Relaxed crystal structures

SrPdF6 (R-3), relaxed in r2SCAN:
{"group": "R-3", "cell": {"a": 5.271, "c": 15.113}, "sites": [["Sr", "3a", 0, 0, 0], ["Pd", "3b", 0, 0, 0.5], ["F", "18f", 0.0362, 0.3098, 0.4255]]}

Sr7AgPd8F48 (P-1), relaxed in r2SCAN:
{"group": "P-1", "cell": {"a": 10.954, "b": 12.38, "c": 11.92, "alpha": 52.71, "beta": 49.39, "gamma": 56.47}, "sites": [["Ag", "1a", 0, 0, 0], ["Sr", "1b", 0, 0, 0.5], ["Sr", "1c", 0, 0.5, 0], ["Sr", "1d", 0.5, 0, 0], ["Sr", "1e", 0.5, 0.5, 0], ["Sr", "1f", 0.5, 0, 0.5], ["Sr", "1g", 0, 0.5, 0.5], ["Sr", "1h", 0.5, 0.5, 0.5], ["Pd", "2i", 0.2514, 0.2491, 0.2486], ["Pd", "2i", 0.2365, 0.7587, 0.2442], ["Pd", "2i", 0.245, 0.2392, 0.761], ["Pd", "2i", 0.7472, 0.251, 0.2536], ["F", "2i", 0.1998, 0.8844, 0.0589], ["F", "2i", 0.7285, 0.8695, 0.0532], ["F", "2i", 0.23, 0.3676, 0.058], ["F", "2i", 0.2331, 0.8641, 0.5549], ["F", "2i", 0.7277, 0.3678, 0.0619], ["F", "2i", 0.7264, 0.8703, 0.5618], ["F", "2i", 0.2172, 0.3523, 0.5744], ["F", "2i", 0.7217, 0.3671, 0.5767], ["F", "2i", 0.0293, 0.2053, 0.8868], ["F", "2i", 0.5386, 0.23, 0.8826], ["F", "2i", 0.027, 0.743, 0.864], ["F", "2i", 0.0258, 0.2422, 0.366], ["F", "2i", 0.5237, 0.7426, 0.8676], ["F", "2i", 0.5209, 0.2459, 0.3712], ["F", "2i", 0.0138, 0.7439, 0.3741], ["F", "2i", 0.5402, 0.7332, 0.3584], ["F", "2i", 0.8016, 0.0851, 0.235], ["F", "2i", 0.31, 0.0831, 0.226], ["F", "2i", 0.8397, 0.5898, 0.2127], ["F", "2i", 0.8192, 0.0808, 0.7263], ["F", "2i", 0.293, 0.5953, 0.2186], ["F", "2i", 0.3353, 0.0723, 0.7278], ["F", "2i", 0.8091, 0.5855, 0.7271], ["F", "2i", 0.3086, 0.5808, 0.7263]]}

SrPdF6 (R-3), relaxed in r2SCAN:
{"group": "R-3", "cell": {"a": 7.134, "c": 6.889}, "sites": [["Sr", "3a", 0, 0, 0], ["Pd", "3b", 0, 0, 0.5], ["F", "18f", 0.0671, 0.2343, 0.6746]]}

Sr7CuPd8F48 (P-1), relaxed in r2SCAN:
{"group": "P-1", "cell": {"a": 11.474, "b": 11.809, "c": 11.627, "alpha": 53.21, "beta": 53.07, "gamma": 54.43}, "sites": [["Cu", "1a", 0, 0, 0], ["Sr", "1b", 0, 0, 0.5], ["Sr", "1c", 0, 0.5, 0], ["Sr", "1d", 0.5, 0, 0], ["Sr", "1e", 0.5, 0.5, 0], ["Sr", "1f", 0.5, 0, 0.5], ["Sr", "1g", 0, 0.5, 0.5], ["Sr", "1h", 0.5, 0.5, 0.5], ["Pd", "2i", 0.2498, 0.2484, 0.2493], ["Pd", "2i", 0.2283, 0.7661, 0.2416], ["Pd", "2i", 0.241, 0.2285, 0.7679], ["Pd", "2i", 0.7574, 0.2476, 0.2403], ["F", "2i", 0.179, 0.88, 0.058], ["F", "2i", 0.7394, 0.863, 0.0406], ["F", "2i", 0.2357, 0.3507, 0.0516], ["F", "2i", 0.2269, 0.8677, 0.5611], ["F", "2i", 0.7371, 0.3674, 0.0446], ["F", "2i", 0.7325, 0.8565, 0.5551], ["F", "2i", 0.2257, 0.3232, 0.5722], ["F", "2i", 0.7219, 0.3459, 0.5794], ["F", "2i", 0.0567, 0.1781, 0.8731], ["F", "2i", 0.5706, 0.2156, 0.881], ["F", "2i", 0.044, 0.7389, 0.8537], ["F", "2i", 0.0481, 0.238, 0.3463], ["F", "2i", 0.551, 0.7367, 0.8487], ["F", "2i", 0.5555, 0.2373, 0.337], ["F", "2i", 0.0312, 0.742, 0.369], ["F", "2i", 0.5789, 0.7222, 0.3331], ["F", "2i", 0.8491, 0.0702, 0.2024], ["F", "2i", 0.3374, 0.0607, 0.2316], ["F", "2i", 0.8824, 0.5821, 0.2084], ["F", "2i", 0.8528, 0.0535, 0.7327], ["F", "2i", 0.3114, 0.5808, 0.2216], ["F", "2i", 0.3695, 0.0434, 0.738], ["F", "2i", 0.8402, 0.5661, 0.7292], ["F", "2i", 0.3326, 0.5723, 0.7238]]}

Sr7Pd8AuF48 (P-1), relaxed in r2SCAN:
{"group": "P-1", "cell": {"a": 10.87, "b": 12.446, "c": 11.96, "alpha": 52.8, "beta": 49.22, "gamma": 56.89}, "sites": [["Au", "1a", 0, 0, 0], ["Sr", "1b", 0, 0, 0.5], ["Sr", "1c", 0, 0.5, 0], ["Sr", "1d", 0.5, 0, 0], ["Sr", "1e", 0.5, 0.5, 0], ["Sr", "1f", 0.5, 0, 0.5], ["Sr", "1g", 0, 0.5, 0.5], ["Sr", "1h", 0.5, 0.5, 0.5], ["Pd", "2i", 0.2516, 0.2491, 0.2484], ["Pd", "2i", 0.2363, 0.7584, 0.2442], ["Pd", "2i", 0.2433, 0.2392, 0.7631], ["Pd", "2i", 0.7423, 0.2525, 0.2593], ["F", "2i", 0.1991, 0.8856, 0.0585], ["F", "2i", 0.7292, 0.8718, 0.0523], ["F", "2i", 0.2296, 0.3706, 0.059], ["F", "2i", 0.237, 0.8605, 0.5507], ["F", "2i", 0.7235, 0.3665, 0.0681], ["F", "2i", 0.7258, 0.8732, 0.5632], ["F", "2i", 0.2131, 0.3552, 0.5787], ["F", "2i", 0.7216, 0.3683, 0.5777], ["F", "2i", 0.0238, 0.2035, 0.8931], ["F", "2i", 0.5364, 0.2297, 0.8843], ["F", "2i", 0.0287, 0.7421, 0.8613], ["F", "2i", 0.0235, 0.242, 0.3678], ["F", "2i", 0.5209, 0.7426, 0.8692], ["F", "2i", 0.5136, 0.2468, 0.379], ["F", "2i", 0.0111, 0.7436, 0.375], ["F", "2i", 0.5399, 0.7328, 0.3578], ["F", "2i", 0.7921, 0.087, 0.2458], ["F", "2i", 0.3066, 0.0866, 0.224], ["F", "2i", 0.8387, 0.593, 0.2085], ["F", "2i", 0.8167, 0.0833, 0.7259], ["F", "2i", 0.2901, 0.5975, 0.2178], ["F", "2i", 0.3309, 0.0756, 0.7275], ["F", "2i", 0.8054, 0.5885, 0.7258], ["F", "2i", 0.3095, 0.5789, 0.7256]]}

Sr7CuPd8F48 (P-1), relaxed in HSE06:
{"group": "P-1", "cell": {"a": 11.664, "b": 11.828, "c": 11.737, "alpha": 55.49, "beta": 55.8, "gamma": 56.3}, "sites": [["Cu", "1a", 0, 0, 0], ["Sr", "1b", 0, 0, 0.5], ["Sr", "1c", 0, 0.5, 0], ["Sr", "1d", 0.5, 0, 0], ["Sr", "1e", 0.5, 0.5, 0], ["Sr", "1f", 0.5, 0, 0.5], ["Sr", "1g", 0, 0.5, 0.5], ["Sr", "1h", 0.5, 0.5, 0.5], ["Pd", "2i", 0.2498, 0.2492, 0.2499], ["Pd", "2i", 0.2313, 0.766, 0.2389], ["Pd", "2i", 0.2386, 0.2313, 0.7671], ["Pd", "2i", 0.7543, 0.2475, 0.2452], ["F", "2i", 0.1643, 0.8795, 0.0738], ["F", "2i", 0.7226, 0.8615, 0.058], ["F", "2i", 0.217, 0.3544, 0.0687], ["F", "2i", 0.2102, 0.8696, 0.5742], ["F", "2i", 0.715, 0.368, 0.0674], ["F", "2i", 0.7159, 0.8568, 0.5701], ["F", "2i", 0.2038, 0.328, 0.5884], ["F", "2i", 0.701, 0.3453, 0.6012], ["F", "2i", 0.0735, 0.1647, 0.8729], ["F", "2i", 0.589, 0.1957, 0.8858], ["F", "2i", 0.0669, 0.7179, 0.8496], ["F", "2i", 0.0682, 0.2173, 0.3493], ["F", "2i", 0.57, 0.7167, 0.8495], ["F", "2i", 0.5727, 0.2154, 0.343], ["F", "2i", 0.0554, 0.7226, 0.3677], ["F", "2i", 0.6013, 0.7017, 0.3364], ["F", "2i", 0.8533, 0.0826, 0.1926], ["F", "2i", 0.3483, 0.0741, 0.2132], ["F", "2i", 0.8871, 0.5952, 0.191], ["F", "2i", 0.8553, 0.0658, 0.7178], ["F", "2i", 0.3206, 0.5943, 0.1996], ["F", "2i", 0.3679, 0.0613, 0.7203], ["F", "2i", 0.8494, 0.5769, 0.7117], ["F", "2i", 0.3455, 0.5852, 0.7022]]}

Sr7Pd8AuF48 (P-1), relaxed in HSE06:
{"group": "P-1", "cell": {"a": 11.705, "b": 11.923, "c": 11.853, "alpha": 55.26, "beta": 55.69, "gamma": 56.3}, "sites": [["Au", "1a", 0, 0, 0], ["Sr", "1b", 0, 0, 0.5], ["Sr", "1c", 0, 0.5, 0], ["Sr", "1d", 0.5, 0, 0], ["Sr", "1e", 0.5, 0.5, 0], ["Sr", "1f", 0.5, 0, 0.5], ["Sr", "1g", 0, 0.5, 0.5], ["Sr", "1h", 0.5, 0.5, 0.5], ["Pd", "2i", 0.2502, 0.2495, 0.2499], ["Pd", "2i", 0.2372, 0.7602, 0.2429], ["Pd", "2i", 0.2424, 0.2373, 0.7619], ["Pd", "2i", 0.7431, 0.2533, 0.2592], ["F", "2i", 0.1832, 0.8755, 0.0703], ["F", "2i", 0.7184, 0.8634, 0.0631], ["F", "2i", 0.2138, 0.3597, 0.0716], ["F", "2i", 0.2192, 0.8471, 0.564], ["F", "2i", 0.7045, 0.3557, 0.0832], ["F", "2i", 0.7129, 0.8612, 0.5724], ["F", "2i", 0.2049, 0.3404, 0.5852], ["F", "2i", 0.7059, 0.3538, 0.5914], ["F", "2i", 0.0686, 0.1845, 0.8661], ["F", "2i", 0.5831, 0.2025, 0.8718], ["F", "2i", 0.0757, 0.7127, 0.8475], ["F", "2i", 0.0703, 0.2151, 0.3494], ["F", "2i", 0.5705, 0.7154, 0.8491], ["F", "2i", 0.5611, 0.2204, 0.3669], ["F", "2i", 0.0596, 0.72, 0.3596], ["F", "2i", 0.5909, 0.7073, 0.3394], ["F", "2i", 0.8355, 0.0784, 0.2305], ["F", "2i", 0.349, 0.0794, 0.2075], ["F", "2i", 0.874, 0.5918, 0.1946], ["F", "2i", 0.8538, 0.0734, 0.7118], ["F", "2i", 0.3291, 0.5921, 0.1994], ["F", "2i", 0.3599, 0.0682, 0.716], ["F", "2i", 0.8492, 0.5808, 0.707], ["F", "2i", 0.3518, 0.5684, 0.7101]]}

Sr7CuPd8F48 (P1), relaxed in r2SCAN:
{"group": "P1", "cell": {"a": 10.724, "b": 11.653, "c": 11.2, "alpha": 57.55, "beta": 56.07, "gamma": 58}, "sites": [["Cu", "1a", 0.9839, 0.0188, 0.0092], ["Sr", "1a", 0.03, 0.0081, 0.5035], ["Sr", "1a", 0.9651, 0.4848, 0.0617], ["Sr", "1a", 0.539, 1.0012, 0.9921], ["Sr", "1a", 0.4762, 0.4915, 0.9841], ["Sr", "1a", 0.525, 0.0212, 0.4556], ["Sr", "1a", 0.96, 0.5039, 0.511], ["Sr", "1a", 0.4623, 0.5067, 0.5224], ["Pd", "1a", 0.2499, 0.2529, 0.2542], ["Pd", "1a", 0.7528, 0.752, 0.7498], ["Pd", "1a", 0.2249, 0.7684, 0.2348], ["Pd", "1a", 0.7634, 0.2457, 0.757], ["Pd", "1a", 0.2385, 0.2312, 0.7749], ["Pd", "1a", 0.7622, 0.7652, 0.2376], ["Pd", "1a", 0.7408, 0.2558, 0.2598], ["Pd", "1a", 0.2565, 0.7435, 0.7382], ["F", "1a", 0.1643, 0.9187, 0.0605], ["F", "1a", 0.8145, 0.112, 0.9386], ["F", "1a", 0.7641, 0.7681, 0.0639], ["F", "1a", 0.297, 0.1119, 0.9472], ["F", "1a", 0.2428, 0.4055, 0.0636], ["F", "1a", 0.7845, 0.6085, 0.9342], ["F", "1a", 0.2536, 0.7608, 0.5579], ["F", "1a", 0.7939, 0.149, 0.4366], ["F", "1a", 0.6869, 0.365, 0.0837], ["F", "1a", 0.2631, 0.7203, 0.9159], ["F", "1a", 0.7196, 0.8967, 0.5671], ["F", "1a", 0.2577, 0.0988, 0.4427], ["F", "1a", 0.1818, 0.3575, 0.6], ["F", "1a", 0.7533, 0.7599, 0.4154], ["F", "1a", 0.7083, 0.3772, 0.5826], ["F", "1a", 0.2788, 0.6185, 0.4043], ["F", "1a", 0.0393, 0.1893, 0.8837], ["F", "1a", 0.932, 0.8496, 0.0998], ["F", "1a", 0.5461, 0.2596, 0.8939], ["F", "1a", 0.3788, 0.841, 0.1844], ["F", "1a", 0.0971, 0.6545, 0.8645], ["F", "1a", 0.9565, 0.2491, 0.1338], ["F", "1a", 0.0316, 0.2778, 0.3199], ["F", "1a", 0.8844, 0.8393, 0.7144], ["F", "1a", 0.6217, 0.6655, 0.7821], ["F", "1a", 0.4666, 0.2293, 0.1897], ["F", "1a", 0.5247, 0.2621, 0.3887], ["F", "1a", 0.4195, 0.8286, 0.6092], ["F", "1a", 0.0761, 0.6879, 0.2943], ["F", "1a", 0.9773, 0.235, 0.6189], ["F", "1a", 0.6001, 0.6799, 0.366], ["F", "1a", 0.4327, 0.27, 0.6718], ["F", "1a", 0.7841, 0.0846, 0.2357], ["F", "1a", 0.096, 0.9274, 0.7303], ["F", "1a", 0.3, 0.1069, 0.1891], ["F", "1a", 0.5718, 0.8755, 0.8596], ["F", "1a", 0.9153, 0.5745, 0.2611], ["F", "1a", 0.145, 0.3921, 0.8397], ["F", "1a", 0.7769, 0.0867, 0.7361], ["F", "1a", 0.0673, 0.8924, 0.3526], ["F", "1a", 0.3865, 0.643, 0.1197], ["F", "1a", 0.7461, 0.4075, 0.7765], ["F", "1a", 0.3379, 0.0764, 0.7008], ["F", "1a", 0.6043, 0.9521, 0.2183], ["F", "1a", 0.9352, 0.6292, 0.639], ["F", "1a", 0.2001, 0.3976, 0.3207], ["F", "1a", 0.4193, 0.5563, 0.7428], ["F", "1a", 0.6972, 0.4288, 0.2825]]}
